Relaxed surfaces of LaKTe2 (R-3m)

Miller indices refer to the conventional cell with roughly a = 4.7 Å, c = 24.2 Å. A slab's termination, or an adsorbate's site, needn't be the most stable one. Unless it was free, the lattice is the bulk crystal's, which may come from another functional.

A (10-14) slab (5 K, 5 La and 10 Te atoms), relaxed in r2SCAN+rVV10:
20
Lattice="4.6856 0 0 0 9.7186 0 0 0 29.3871" pbc="T T F"
Te 0 5.252 7.762
K 2.343 2.596 7.859
La 2.343 7.346 8.148
Te 0 9.607 8.06
La 0 0.042 11.298
K 0 4.853 11.296
Te 2.343 7.495 11.271
Te 2.343 2.251 11.439
Te 0 0.027 14.549
La 2.343 2.259 14.694
K 2.343 7.118 14.694
Te 0 4.491 14.838
Te 2.343 2.267 17.948
La 0 4.476 18.089
Te 2.343 6.742 18.116
K 0 9.384 18.091
La 2.343 6.891 21.239
Te 0 4.629 21.327
K 2.343 1.922 21.528
Te 0 8.985 21.625

A (10-17) slab (12 K, 12 La and 24 Te atoms), relaxed in r2SCAN+rVV10:
48
Lattice="9.3712 0 0 -2.3428 12.443 0 0 0 31.437" pbc="T T F"
K -0.001 7.496 7.884
Te 2.34 5.217 8.674
Te 7.033 5.213 8.673
La 0.004 3.099 9.401
La 4.682 3.118 9.352
Te 2.353 0.964 9.541
Te 7.019 0.992 9.563
K 2.378 11.026 10.475
K 6.992 11.026 10.464
Te -0.001 8.501 11.202
Te 4.686 8.486 11.264
La 2.361 6.315 11.706
La 7.009 6.312 11.703
Te 0.002 4.138 12.343
Te 4.684 4.117 12.314
K 2.342 1.58 13.084
K 7.029 1.589 13.095
Te 7.029 11.549 13.933
Te 2.343 11.552 13.947
La -0.002 9.365 14.38
La 4.688 9.352 14.383
Te 2.332 7.174 14.842
Te 7.039 7.171 14.84
K 0.002 4.677 15.729
K 4.684 4.679 15.708
Te 2.353 2.181 16.595
Te 7.018 2.184 16.597
La 9.369 0.003 17.054
La 2.345 12.434 17.057
Te 0 10.246 17.49
Te 4.685 10.249 17.504
K 7.028 7.767 18.342
K 2.343 7.775 18.353
Te 0.002 5.238 19.123
Te 4.684 5.217 19.094
La 2.324 3.04 19.731
La 7.048 3.043 19.734
Te 0 0.87 20.173
Te 4.686 0.854 20.235
K -0.035 10.772 20.962
K 4.722 10.772 20.973
Te 2.333 8.391 21.896
Te 7.038 8.363 21.874
La 4.682 6.256 22.036
La 0.003 6.237 22.085
Te 2.346 4.138 22.763
Te 7.024 4.142 22.764
K 4.687 1.859 23.553

A (0001) slab (4 K, 4 La and 8 Te atoms), relaxed in r2SCAN+rVV10:
16
Lattice="4.6856 0 0 0 8.1157 0 0 0 31.7865" pbc="T T F"
K 0 0.016 8.189
Te 0 2.727 10.074
Te 2.343 6.736 10.056
La 2.343 1.376 11.856
La 0 5.384 11.855
Te 2.343 4.069 13.649
Te 0 8.102 13.628
K 0 2.688 15.895
K 2.343 6.78 15.892
Te 0 5.399 18.137
Te 2.343 1.366 18.158
La 2.343 4.085 19.931
La 0 8.092 19.931
Te 0 2.732 21.731
Te 2.343 6.741 21.712
K 2.343 1.337 23.598

A (10-11) slab (8 K, 8 La and 16 Te atoms), relaxed in r2SCAN+rVV10:
32
Lattice="8.5145 0 0 2.5786 9.0095 0 0 0 31.6483" pbc="T T F"
K 5.788 5.684 7.891
Te 7.33 2.795 8.727
Te 8.68 7.242 8.688
La 8.278 0.089 9.948
La 9.612 4.535 9.977
Te 2.437 1.714 10.833
Te 3.792 6.246 10.772
K 5.472 3.267 11.706
K 6.803 7.839 11.694
Te 7.2 0.365 12.868
Te 8.492 4.891 12.87
La 1.302 2.064 13.824
La 2.609 6.564 13.816
Te 3.843 3.774 14.847
Te 5.123 8.28 14.868
K 5.547 0.847 15.825
K 6.835 5.357 15.823
Te 8.539 2.43 16.801
Te 9.838 6.933 16.78
La 2.566 4.14 17.825
La 3.837 8.649 17.832
Te 3.891 1.312 18.778
Te 5.182 5.838 18.78
K 6.91 2.937 19.942
K 8.157 7.375 19.954
Te 1.431 4.49 20.815
Te 2.654 8.967 20.877
La 2.77 1.668 21.671
La 4.105 6.115 21.7
Te 5.053 3.409 22.922
Te 6.281 7.971 22.96
K 6.594 0.52 23.757
